Relaxed surfaces of Pb3Hf2S7 (Cmc21)

Miller indices refer to the conventional cell with roughly a = 24.6 Å, b = 6.8 Å, c = 6.9 Å. A slab's termination, or an adsorbate's site, needn't be the most stable one. Unless it was free, the lattice is the bulk crystal's, which may come from another functional.

A (100) slab (4 Hf, 6 Pb and 14 S atoms), relaxed in r2SCAN+rVV10:
24
Lattice="6.6979 0 0 0 7.0499 0 0 0 24.8434" pbc="T T F"
S 2.161 0.151 7.457
S 4.537 3.676 7.457
Pb 1.9 2.984 7.839
Pb 4.798 6.509 7.839
S 6.251 1.346 9.635
S 0.447 4.871 9.635
Hf 5.007 3.498 9.855
Hf 1.691 7.023 9.855
S 2.849 2.261 10.337
S 3.849 5.786 10.337
Pb 5.201 0.568 12.422
S 5.513 3.45 12.422
Pb 1.497 4.093 12.422
S 1.185 6.975 12.422
S 2.849 2.261 14.506
S 3.849 5.786 14.506
Hf 5.007 3.498 14.989
Hf 1.691 7.023 14.989
S 6.251 1.346 15.208
S 0.447 4.871 15.208
Pb 1.9 2.984 17.004
Pb 4.798 6.509 17.004
S 2.161 0.151 17.387
S 4.537 3.676 17.387
